Relaxed structures: Al0.3125Ga0.6875As0.5P0.5/In0.125Ga0.875As0.8125P0.1875 on GaAs(001)

Each layer is strained to the substrate's lattice, and an alloy is one quasirandom cell.

A superlattice of the two layers (Al9As31Ga35In4P17), relaxed in r2SCAN:
96
Lattice="7.9917 0 0 0 7.9917 0 0 0 33.3915" pbc="T T T"
Ga 0.075 4.018 0.682
Ga 3.93 4.07 0.706
Ga 3.979 7.912 0.699
Al 0.023 7.961 0.721
As 6.005 4.01 2.037
P 2.002 7.947 2.049
P 5.996 7.967 2.011
P 1.994 4.031 2.075
Al 2.005 1.985 3.325
Al 5.989 1.936 3.359
Ga 1.96 5.997 3.413
Al 6.039 6.046 3.411
As 0.013 1.978 4.743
As 3.984 1.98 4.758
P 0.006 6.009 4.761
As 3.995 6.007 4.777
Al 0.001 4.04 6.092
Ga 0.048 7.942 6.142
Ga 3.943 -0.001 6.201
Ga 3.995 3.992 6.156
As 1.978 4.009 7.53
As 6.014 4.01 7.533
P 1.976 7.977 7.529
As 6.011 7.979 7.531
Ga 1.942 1.945 8.87
Ga 6.049 1.995 8.917
Ga 1.99 6.045 8.917
Ga 5.998 5.999 8.961
As 3.982 1.974 10.238
P 3.98 6.019 10.244
P 0.014 1.981 10.259
P 0.012 6.009 10.263
Ga 0.045 3.995 11.546
Ga 3.944 4.045 11.551
Ga 3.992 7.944 11.639
Al -0.001 7.99 11.6
P 2.001 3.999 12.896
As 5.981 4.003 12.915
P 1.982 7.986 12.935
P 6.006 7.979 12.947
Al 2.008 2.012 14.226
Ga 1.958 5.975 14.225
Al 5.973 1.961 14.276
Al 6.024 6.025 14.302
As 0.011 2.082 15.62
P 0.027 5.919 15.577
As 3.955 6.009 15.645
As 3.972 1.983 15.693
Ga 0.019 4.072 17.038
Ga 3.974 4.021 17.062
In 0.075 7.933 17.09
Ga 3.911 7.969 17.113
As 5.994 4.116 18.431
As 1.997 4.016 18.509
As 5.898 7.882 18.491
P 2.088 7.978 18.609
Ga 2.015 1.977 19.903
In 5.994 2.012 19.928
Ga 2.058 6.018 19.954
Ga 5.931 5.995 19.992
As 0.012 6.008 21.337
As 0.108 1.986 21.412
As 3.901 1.997 21.422
P 3.981 5.997 21.363
Ga 3.975 4.053 22.721
Ga 0.025 4.014 22.762
Ga 3.939 7.938 22.77
Ga 0.06 7.975 22.803
As 5.973 4.003 24.13
As 5.988 7.988 24.148
As 2.022 4.017 24.156
P 2.008 7.976 24.167
Ga 2.019 1.966 25.511
Ga 2.012 6.033 25.515
Ga 5.968 2.004 25.555
Ga 5.975 5.991 25.561
As 0.013 2.069 26.912
As 0.023 5.932 26.891
As 3.978 1.978 26.992
As 3.965 6.015 26.97
Ga 0.04 4.02 28.375
Ga 3.967 4.01 28.365
Ga 3.94 7.977 28.434
In 0.055 7.978 28.454
As 5.991 4.093 29.733
As 2.016 3.997 29.843
As 5.889 7.896 29.862
P 2.107 7.985 29.925
Ga 2.04 1.961 31.247
In 5.983 2.036 31.29
Ga 2.065 6.022 31.264
Ga 5.931 5.96 31.306
As 0.016 6.002 32.639
As 0.122 1.98 32.739
P 3.982 5.977 32.683
As 3.899 2.006 32.797
